Relaxed surfaces of HgCdPt2 (I4/mmm)

Miller indices refer to the conventional cell with roughly a = 4.2 Å, c = 7.8 Å. A slab's termination, or an adsorbate's site, needn't be the most stable one. Unless it was free, the lattice is the bulk crystal's, which may come from another functional.

A (112) slab (7 Cd, 7 Hg and 14 Pt atoms), relaxed in r2SCAN:
28
Lattice="4.9078 0 0 0 5.9546 0 0 0 28.5811" pbc="T T F"
Hg 1.724 2.977 6.933
Cd 1.751 0 7.083
Pt 4.168 1.516 7.335
Pt 4.168 4.438 7.335
Hg 0.02 0 9.567
Pt 2.436 1.491 9.574
Cd 0.037 2.977 9.576
Pt 2.436 4.464 9.574
Cd 3.101 0 11.922
Pt 0.643 1.485 11.933
Hg 3.1 2.977 11.917
Pt 0.643 4.469 11.933
Hg 1.295 0 14.291
Pt 3.749 1.492 14.291
Cd 1.295 2.977 14.291
Pt 3.749 4.462 14.291
Pt 1.948 1.485 16.649
Pt 1.948 4.469 16.649
Cd 4.397 0 16.66
Hg 4.398 2.977 16.664
Hg 2.571 0 19.014
Pt 0.154 1.491 19.007
Cd 2.554 2.977 19.005
Pt 0.154 4.464 19.007
Pt 3.331 1.516 21.247
Pt 3.331 4.438 21.247
Cd 0.839 0 21.498
Hg 0.867 2.977 21.648

A (110) slab (10 Cd, 10 Hg and 20 Pt atoms), relaxed in r2SCAN:
40
Lattice="5.9546 0 0 0 7.803 0 0 0 29.2665" pbc="T T F"
Pt 1.489 5.852 7.689
Pt 4.466 5.852 7.689
Hg 0 0.251 8.397
Hg 2.977 3.651 8.397
Cd 2.977 0.159 8.577
Cd 0 3.743 8.577
Pt 1.489 1.951 10.086
Pt 4.466 1.951 10.086
Pt 1.489 5.852 10.332
Pt 4.466 5.852 10.332
Cd 0 0.043 11.619
Hg 2.977 0.042 11.647
Hg 0 3.86 11.647
Cd 2.977 3.858 11.619
Pt 1.489 5.852 13.142
Pt 4.466 5.852 13.142
Pt 1.489 1.951 13.164
Pt 4.466 1.951 13.164
Hg 0 0 14.633
Cd 2.977 0 14.633
Cd 0 3.902 14.633
Hg 2.977 3.902 14.633
Pt 1.489 1.951 16.124
Pt 4.466 1.951 16.124
Pt 1.489 5.852 16.103
Pt 4.466 5.852 16.103
Hg 0 3.943 17.62
Cd 2.977 3.945 17.648
Cd 0 7.76 17.648
Hg 2.977 7.761 17.62
Pt 1.489 1.951 18.934
Pt 4.466 1.951 18.934
Pt 1.489 5.852 19.18
Pt 4.466 5.852 19.18
Cd 0 4.06 20.689
Cd 2.977 7.644 20.689
Hg 2.977 4.152 20.87
Hg 0 7.552 20.87
Pt 1.489 1.951 21.577
Pt 4.466 1.951 21.577

A (101) slab (8 Cd, 8 Hg and 16 Pt atoms), relaxed in r2SCAN:
32
Lattice="4.9078 0 0 -1.2954 7.6069 0 0 0 29.2019" pbc="T T F"
Cd 1.286 6.468 7.633
Hg 3.895 4.738 7.822
Hg 2.754 1.6 8.213
Pt -1.162 7.527 8.407
Pt 1.46 3.943 8.686
Pt 0.427 1.978 10.05
Pt 2.393 5.955 10.175
Cd 3.086 3.208 10.86
Cd 0.009 7.005 10.859
Pt 0.652 4.356 11.717
Pt 3.732 0.562 11.884
Hg 1.29 1.724 12.736
Hg 3.152 5.5 12.794
Pt 3.743 2.861 13.681
Pt 0.673 6.701 13.666
Cd 4.428 0.234 14.65
Cd 1.264 4.055 14.552
Pt 1.95 1.427 15.521
Pt 3.724 5.195 15.536
Hg 1.245 6.396 16.408
Hg 4.402 2.565 16.466
Pt 1.961 3.727 17.318
Pt -1.163 7.539 17.485
Cd 2.606 1.081 18.342
Cd -0.52 4.89 18.343
Pt 2.004 5.94 19.027
Pt 0.358 2.311 19.152
Pt 4.233 0.345 20.516
Pt 0.651 4.368 20.795
Hg 2.938 2.688 20.989
Hg 0.501 7.158 21.38
Cd 3.111 5.428 21.569

A (111) slab (8 Cd, 8 Hg and 16 Pt atoms), relaxed in r2SCAN with the first 12 atoms held:
32
Lattice="5.9546 0 0 -2.9773 8.3517 0 0 0 24.8113" pbc="T T F"
Pt -1.489 4.937 10.667
Pt 1.489 4.937 10.667
Hg 0 2.584 11.363
Cd 2.977 2.584 11.363
Pt 1.489 0.231 12.058
Pt 4.466 0.231 12.058
Cd 0 6.229 12.753
Hg 2.977 6.229 12.753
Pt 1.489 3.876 13.449
Pt 4.466 3.876 13.449
Cd 0 1.522 14.144
Hg 2.977 1.522 14.144
Cd 0 8.232 7.227
Hg 2.977 8.224 7.177
Pt -1.488 5.961 8.078
Pt 1.488 5.961 8.078
Hg 2.977 3.604 8.315
Cd 0 3.626 8.433
Pt 1.498 1.367 9.208
Pt 4.457 1.367 9.208
Hg 0 7.357 10.013
Cd 2.977 7.36 10.012
Pt -1.475 7.579 14.713
Pt 1.475 7.579 14.713
Cd 2.977 5.285 15.637
Pt 1.534 2.961 16.042
Pt 4.421 2.961 16.042
Hg 0 5.009 16.88
Cd 2.977 0.962 17.281
Pt -1.603 7.119 17.285
Pt 1.603 7.119 17.285
Hg 0 1.143 17.415
